Relaxed structures: Im-3m Li(110) on Fdd2 Y3Ge5(001)

6 cells of Li(110) on 1 of Y3Ge5(001), with [1-1-1] along [100]; the film is strained by +1.7% and −4.5% in the plane and +0.5% along its normal. The learned potential PET-MAD placed the film on the substrate, for up to three pairs of terminations. DFT then relaxed up to 6 Å on each side of the interface, with the rest of the substrate held and the rest of the film rigid, and the same atoms of each slab alone.

The interface (20 Ge, 30 Li and 12 Y atoms), relaxed in r2SCAN+rVV10:
62
Lattice="5.7444 0 0 -2.8722 8.6555 0 0 0 38.4" pbc="T T F"
Ge 1.438 1.596 7.306
Ge 1.439 7.066 7.305
Y 4.266 1.355 8.327
Y -1.39 7.3 8.341
Y 1.438 4.33 8.543
Ge -1.435 4.328 9.205
Ge 1.263 1.289 9.734
Ge 1.608 7.368 9.735
Ge 2.96 2.829 10.788
Ge -0.089 5.826 10.788
Y -0.036 2.88 11.869
Y 2.907 5.777 11.866
Y 2.872 0.001 11.955
Ge 0 0 12.761
Ge 2.526 3.21 13.27
Ge 0.346 5.446 13.27
Ge 4.303 1.514 14.214
Ge -1.431 7.142 14.214
Y 1.348 1.425 15.278
Y 1.523 7.233 15.278
Y 4.306 4.329 15.361
Ge 1.432 4.329 16.159
Ge 3.901 1.069 16.735
Ge -1.042 7.577 16.721
Ge -0.021 2.821 17.572
Ge 2.886 5.834 17.57
Y 0.011 0.004 18.811
Y 2.852 2.928 18.765
Y 0.018 5.739 18.763
Ge 2.881 0.01 19.765
Ge -0.013 2.903 20.01
Ge 2.886 5.766 20.009
Li 1.396 7.256 21.435
Li 1.52 1.433 21.463
Li 4.316 1.416 21.462
Li 1.401 4.348 21.507
Li -1.398 7.247 21.464
Li 4.269 4.317 21.551
Li 3.269 0.004 23.792
Li 0.078 2.917 23.844
Li 0.41 0.019 23.937
Li 2.296 5.802 23.874
Li 2.951 2.913 23.973
Li -0.578 5.784 23.986
Li 1.936 1.469 26.377
Li 4.808 1.469 26.377
Li 0.978 4.354 26.377
Li 3.85 4.354 26.377
Li 0.021 7.239 26.377
Li 2.893 7.239 26.377
Li 0.978 0.025 28.799
Li 3.85 0.025 28.799
Li 0.02 2.91 28.799
Li 2.892 2.91 28.799
Li -0.937 5.795 28.799
Li 1.935 5.795 28.799
Li 1.938 1.462 31.164
Li 4.81 1.462 31.164
Li 0.981 4.347 31.164
Li 3.853 4.347 31.164
Li 0.023 7.232 31.164
Li 2.896 7.232 31.164

The slab of Fdd2 Y3Ge5(001) alone (20 Ge and 12 Y atoms), relaxed in r2SCAN+rVV10:
32
Lattice="5.7444 0 0 -2.8722 8.6555 0 0 0 25.92" pbc="T T F"
Ge 1.438 1.596 6.545
Ge 1.439 7.066 6.544
Y 4.266 1.355 7.566
Y -1.39 7.3 7.58
Y 1.438 4.33 7.783
Ge -1.435 4.328 8.444
Ge 1.263 1.289 8.973
Ge 1.608 7.368 8.974
Ge 2.96 2.829 10.027
Ge -0.089 5.826 10.027
Y -0.036 2.88 11.108
Y 2.907 5.777 11.105
Y 2.872 0.001 11.194
Ge 0 0 12
Ge 2.526 3.21 12.509
Ge 0.346 5.446 12.509
Ge 4.303 1.514 13.454
Ge -1.431 7.142 13.454
Y 1.402 1.378 14.612
Y 1.472 7.276 14.612
Y -1.436 4.328 14.664
Ge 1.437 4.327 15.491
Ge 4.156 1.369 15.9
Ge -1.281 7.285 15.9
Ge 0.019 2.924 16.983
Ge 2.849 5.737 16.983
Ge 2.871 0.002 17.662
Y -0.001 0.001 18.146
Y 2.875 3.008 18.223
Y -0.005 5.651 18.224
Ge 0 2.754 19.396
Ge 2.873 5.903 19.396

The strained slab of Im-3m Li(110) alone (30 Li atoms), relaxed in r2SCAN+rVV10:
30
Lattice="5.7444 0 0 -2.8722 8.6555 0 0 0 23.04" pbc="T T F"
Li 1.925 1.494 6.738
Li 4.798 1.494 6.738
Li 0.968 4.379 6.738
Li 3.84 4.379 6.738
Li 0.011 7.264 6.738
Li 2.883 7.264 6.738
Li 0.98 0.04 9.099
Li 3.852 0.04 9.099
Li 0.022 2.925 9.099
Li 2.895 2.925 9.099
Li -0.935 5.81 9.099
Li 1.937 5.81 9.099
Li 1.933 1.478 11.514
Li 4.805 1.478 11.514
Li 0.976 4.363 11.514
Li 3.848 4.363 11.514
Li 0.018 7.248 11.514
Li 2.891 7.248 11.514
Li 0.975 0.034 13.936
Li 3.847 0.034 13.936
Li 0.017 2.919 13.936
Li 2.89 2.919 13.936
Li -0.94 5.805 13.936
Li 1.932 5.805 13.936
Li 1.936 1.472 16.302
Li 4.808 1.472 16.302
Li 0.978 4.357 16.302
Li 3.85 4.357 16.302
Li 0.021 7.242 16.302
Li 2.893 7.242 16.302
